Relaxed surfaces of CaBa2B2N4 (Cmmm)

Miller indices refer to the conventional cell with roughly a = 7.6 Å, b = 10.6 Å, c = 11.6 Å. A slab's termination, or an adsorbate's site, needn't be the most stable one. Unless it was free, the lattice is the bulk crystal's, which may come from another functional.

A (001) slab (6 B, 6 Ba, 3 Ca and 12 N atoms), relaxed in r2SCAN+rVV10 with the first 12 atoms held:
27
Lattice="6.5215 0 0 -2.088 6.1782 0 0 0 25.2396" pbc="T T F"
Ba 1.135 1.582 10.651
Ba 3.299 4.597 10.651
B 4.403 1.521 11
B 0.031 4.658 11
N 5.049 1.056 12.082
N -0.616 5.122 12.082
Ca 0 0 13.626
Ca 3.261 0 13.626
N 1.431 1.994 13.626
Ca -1.044 3.089 13.626
B 2.217 3.089 13.626
N 3.003 4.185 13.626
B 0 0 7.894
Ba 3.261 0 8.043
N 0.783 1.091 7.953
Ba -1.044 3.089 8.043
N 3.651 5.087 7.953
N 3.839 1.925 9.832
N 0.594 4.253 9.832
N 5.052 1.054 15.052
N -0.619 5.124 15.052
B 4.302 1.593 16.038
B 0.131 4.585 16.038
Ba 1.098 1.53 16.71
Ba 3.336 4.649 16.71
N 3.559 2.126 16.99
N 0.874 4.053 16.99

A (100) slab (18 B, 18 Ba, 9 Ca and 36 N atoms), relaxed in r2SCAN+rVV10:
81
Lattice="10.5968 0 0 0 11.4522 0 0 0 27.2064" pbc="T T F"
Ba 7.777 5.726 7.844
Ba 4.8 2.588 8.01
Ba 4.8 8.864 8.01
N 10.005 5.726 8.373
N 5.452 0 8.481
Ca 7.741 0 8.572
N 6.994 3.493 9.185
N 6.994 7.959 9.185
B 7.909 2.574 9.542
B 7.909 8.879 9.542
B 10.424 5.726 9.637
B 5.347 0 9.838
N 8.709 1.558 9.927
N 3.621 3.514 9.927
N 3.621 7.938 9.927
N 8.709 9.894 9.927
Ca 0.166 0 9.955
B 2.679 2.564 10.056
B 2.679 8.888 10.056
N 1.792 1.596 10.207
N 1.792 9.856 10.207
N 0.113 5.726 10.955
N 5.368 0 11.168
Ba 2.77 5.726 11.486
Ba 0.072 3.043 11.676
Ba 5.489 2.974 11.688
Ba 8.084 5.726 11.665
Ba 0.072 8.41 11.676
Ba 5.489 8.479 11.688
Ca 2.757 0 11.771
Ca 8.116 0 11.858
N 10.542 0 12.265
N 5.456 5.726 12.263
Ca 5.384 0 13.603
B 10.571 0 13.603
N 7.272 1.53 13.603
N 3.666 1.615 13.603
B 2.811 2.667 13.603
B 7.958 2.681 13.603
N 1.991 3.72 13.603
N 8.565 3.868 13.603
B 5.44 5.726 13.603
N 8.565 7.584 13.603
N 1.991 7.732 13.603
B 2.811 8.785 13.603
B 7.958 8.771 13.603
N 3.666 9.837 13.603
N 7.272 9.922 13.603
N 10.542 0 14.942
N 5.456 5.726 14.944
Ca 8.116 0 15.348
Ca 2.757 0 15.435
Ba 0.072 3.043 15.531
Ba 5.489 2.974 15.518
Ba 8.084 5.726 15.542
Ba 0.072 8.41 15.531
Ba 5.489 8.479 15.518
Ba 2.77 5.726 15.72
N 5.368 0 16.038
N 0.113 5.726 16.252
N 1.792 1.596 16.999
N 1.792 9.856 16.999
B 2.679 2.564 17.15
B 2.679 8.888 17.15
Ca 0.166 0 17.251
N 8.709 1.558 17.279
N 3.621 3.514 17.28
N 3.621 7.938 17.28
N 8.709 9.894 17.279
B 5.347 0 17.368
B 10.424 5.726 17.57
B 7.909 2.574 17.665
B 7.909 8.879 17.665
N 6.994 3.493 18.022
N 6.994 7.959 18.022
Ca 7.741 0 18.635
N 5.452 0 18.725
N 10.005 5.726 18.834
Ba 4.8 2.588 19.197
Ba 4.8 8.864 19.197
Ba 7.777 5.726 19.363

A (201) slab (18 B, 18 Ba, 9 Ca and 36 N atoms), relaxed in r2SCAN+rVV10 with the first 33 atoms held:
81
Lattice="10.5968 0 0 5.2984 12.0669 0 0 0 28.7875" pbc="T T F"
Ca 2.649 0.599 12.403
Ca 7.948 0.599 12.403
B 5.298 6.632 12.403
N 5.298 0.425 12.927
N 8.679 8.542 13.037
N 12.514 8.542 13.037
Ba 10.597 3.437 13.297
Ba 5.298 3.408 13.383
B 7.906 9.575 13.379
B 13.287 9.575 13.379
N 5.298 6.211 13.671
N 7.11 10.601 13.72
N 14.083 10.601 13.72
Ca 0 0 14.207
B 5.298 0 14.207
Ba 2.649 6.033 14.207
Ba 7.948 6.033 14.207
N 1.812 1.466 14.693
N 8.785 1.466 14.693
N 10.597 5.855 14.743
B 2.608 2.492 15.034
B 7.989 2.492 15.034
Ba 10.597 8.659 15.031
Ba 5.298 8.63 15.117
N 3.381 3.524 15.377
N 7.216 3.524 15.377
N 10.597 11.642 15.487
B 10.597 5.434 16.011
Ca 7.948 11.468 16.011
Ca 13.246 11.468 16.011
N 5.298 11.294 16.536
N 3.381 7.344 16.645
N 7.216 7.344 16.645
Ba 5.477 10.913 8.09
N 10.269 1.275 9.229
Ca 8.004 1.507 9.186
N 14.123 9.841 9.443
N 7.175 9.693 9.486
Ba 10.963 3.901 9.618
B 13.231 10.779 9.779
B 8.019 10.666 9.898
N 12.391 11.757 10.187
N 8.808 11.611 10.397
B 10.453 1.009 10.546
Ba 7.812 7.256 10.61
Ba 13.425 7.354 10.649
Ca 5.112 1.238 10.695
N 7.173 2.588 11.034
B 8.004 3.65 11.082
N 8.916 4.637 11.117
N 5.316 7.179 11.169
N 3.429 2.676 11.425
B 2.726 3.802 11.419
N 12.507 4.883 11.413
Ba 5.352 9.934 11.59
Ba 10.602 10.081 11.644
N 10.563 0.783 11.855
B 8.05 8.385 16.817
Ba 10.691 2.259 16.901
N 8.836 9.448 16.906
B 13.198 8.379 16.981
Ba 5.28 2.294 17.167
N 10.601 4.94 17.246
N 12.465 9.473 17.28
Ca 10.427 10.917 17.724
B 5.143 11.03 17.839
Ba 8.001 4.772 17.942
N 3.485 0.463 17.98
Ba 2.568 4.97 18.138
N 7.106 0.244 18.239
B 2.648 1.342 18.526
B 7.966 1.223 18.604
Ba 5.446 7.98 18.645
N 5.502 4.355 18.806
N 8.861 2.167 18.895
N 1.777 2.266 18.97
N 4.908 10.737 19.136
Ca 13.281 10.448 19.188
B 4.955 5.264 19.619
N 4.25 6.299 20.085
Ba 10.705 1.067 20.36

A (112) slab (18 B, 18 Ba, 9 Ca and 36 N atoms), relaxed in r2SCAN+rVV10 with the first 40 atoms held:
81
Lattice="6.5215 0 0 -2.3454 16.8473 0 0 0 30.5206" pbc="T T F"
B -0.031 5.201 12.243
Ba -1.211 13.665 12.377
Ba 3.223 5.393 12.541
B 2.057 13.947 12.591
N 1.309 9.22 12.746
N 2.704 15.023 13.069
N -0.659 5.61 13.347
Ca 0 0 13.483
Ca 3.261 0 13.483
Ba -1.173 8.424 13.483
B 2.088 8.424 13.483
N 4.835 11.237 13.62
N 1.472 1.824 13.898
N 2.867 7.628 14.221
B 2.119 2.9 14.376
Ba 0.953 11.454 14.426
Ba 5.387 3.182 14.59
B 4.207 11.646 14.724
N -0.915 15.385 14.839
N 2.747 3.97 14.867
N 5.049 0.275 15.334
Ba 1.044 6.158 15.583
B -0.129 14.582 15.583
Ca 3.132 14.582 15.583
N 3.56 12.041 15.832
N -0.659 8.346 16.299
N 0.657 13.778 16.328
B 4.403 0.67 16.443
Ba 3.223 9.134 16.576
Ba 1.135 0.862 16.74
B -0.031 9.416 16.791
N 5.743 4.689 16.945
N 0.616 10.492 17.269
N 3.775 1.079 17.547
B 0 3.892 17.683
Ba 3.261 3.892 17.683
Ca -1.173 12.316 17.683
Ca 2.088 12.316 17.683
N 2.747 6.706 17.819
N 3.56 14.14 18.098
Ba 2.627 0.929 7.771
N 5.149 1.067 8.17
B 6.178 1.834 8.484
N 0.655 2.64 8.927
Ca 2.103 4.36 9.407
N 0.369 15.901 9.358
N 3.784 5.939 9.689
Ca 5.304 4.072 9.75
B 4.144 7.157 10.137
Ba 2.894 16.083 10.162
Ba 0.609 7.728 10.508
B -0.267 16.185 10.487
N 4.554 8.285 10.741
N 3.375 2.994 10.769
N 0.604 4.919 11.075
B 4.222 2.162 11.406
Ca 1.142 2.073 11.455
Ba 3.12 10.686 11.504
N -0.891 16.49 11.64
N 5.13 1.4 12.019
N 1.495 12.822 12.124
N 0.728 3.003 18.375
B 4.208 15.245 18.472
Ba 5.513 7.002 18.946
B 2.081 7.245 18.853
Ba 0.88 15.478 18.94
N -1.661 16.34 18.851
N 3.413 11.082 19.029
B 4.304 10.193 19.501
N 0.543 12.667 19.453
Ca 0.902 10.106 19.696
N 1.348 7.836 19.782
N -1.277 9.339 19.846
Ba 5.943 1.29 20.091
B 0.024 12.967 20.656
Ba 3.49 13.295 20.941
N 1.408 16.59 21.264
N -0.549 13.341 21.794
B 2.537 16.175 21.861
N 3.751 15.81 22.265
Ba -0.359 15.543 22.941

A (001) slab (24 B, 24 Ba, 12 Ca and 48 N atoms), relaxed in r2SCAN+rVV10 with the first 40 atoms held:
108
Lattice="7.6043 0 0 0 21.1936 0 0 0 27.2522" pbc="T T F"
N 0 1.812 12.082
N 3.802 3.487 12.082
N 3.802 7.11 12.082
N 0 8.785 12.082
N 0 12.409 12.082
N 3.802 14.083 12.082
N 3.802 17.707 12.082
N 0 19.382 12.082
Ca 0 0 13.626
N 2.454 0 13.626
B 3.802 0 13.626
N 5.151 0 13.626
Ca 1.901 2.649 13.626
Ca 5.703 2.649 13.626
B 0 5.298 13.626
N 1.348 5.298 13.626
Ca 3.802 5.298 13.626
N 6.256 5.298 13.626
Ca 1.901 7.948 13.626
Ca 5.703 7.948 13.626
Ca 0 10.597 13.626
N 2.454 10.597 13.626
B 3.802 10.597 13.626
N 5.151 10.597 13.626
Ca 1.901 13.246 13.626
Ca 5.703 13.246 13.626
B 0 15.895 13.626
N 1.348 15.895 13.626
Ca 3.802 15.895 13.626
N 6.256 15.895 13.626
Ca 1.901 18.544 13.626
Ca 5.703 18.544 13.626
N 0 1.812 15.17
N 3.802 3.487 15.17
N 3.802 7.11 15.17
N 0 8.785 15.17
N 0 12.409 15.17
N 3.802 14.083 15.17
N 3.802 17.707 15.17
N 0 19.382 15.17
N 3.005 6.386 7.018
N 6.807 9.51 7.018
B 3.566 5.53 7.843
B 7.368 10.365 7.843
Ba 5.448 7.611 7.953
Ba 1.645 8.284 7.953
Ba 5.29 2.758 8.201
Ba 1.487 13.137 8.201
N 4.276 4.909 8.82
N 0.473 10.987 8.82
N 7.32 3.214 9.809
N 3.518 12.681 9.809
N 0.109 7.189 9.908
N 3.911 8.706 9.908
N 3.926 1.675 10.112
N 0.124 14.221 10.112
N 7.461 17.603 10.098
N 3.659 19.486 10.098
Ba 2.004 5.039 10.42
Ba 5.806 10.856 10.42
Ba 1.862 0.03 10.591
Ba 5.665 15.865 10.591
Ba 1.86 16.138 10.768
Ba 5.662 20.951 10.768
B 7.462 2.523 10.946
Ba 5.879 5.348 10.901
Ba 2.076 10.547 10.901
B 3.66 13.372 10.946
B 3.857 7.906 10.989
B 0.055 7.989 10.989
B 3.875 2.574 11.1
B 0.073 13.321 11.1
B 7.536 18.49 11.075
B 3.734 18.599 11.075
B 0.073 2.725 16.152
B 7.536 7.893 16.177
B 3.734 8.002 16.177
B 3.875 13.171 16.152
B 3.66 2.776 16.306
B 7.462 13.12 16.306
B 3.857 18.503 16.263
B 0.055 18.586 16.263
Ba 5.879 15.945 16.351
Ba 2.076 21.144 16.351
Ba 1.86 5.541 16.485
Ba 5.662 10.354 16.485
Ba 5.665 5.268 16.661
Ba 1.862 10.627 16.661
Ba 5.806 0.259 16.832
Ba 2.004 15.636 16.832
N 0.124 3.624 17.141
N 3.926 12.271 17.141
N 7.461 7.006 17.154
N 3.659 8.889 17.154
N 0.109 17.786 17.344
N 3.911 19.303 17.344
N 3.518 2.084 17.443
N 7.32 13.811 17.443
N 0.473 0.39 18.432
N 4.276 15.505 18.432
Ba 1.487 2.541 19.051
Ba 5.29 13.355 19.051
Ba 5.448 18.208 19.299
Ba 1.645 18.881 19.299
B 3.566 16.127 19.41
B 7.368 20.962 19.41
N 3.005 16.982 20.234
N 6.807 20.106 20.234
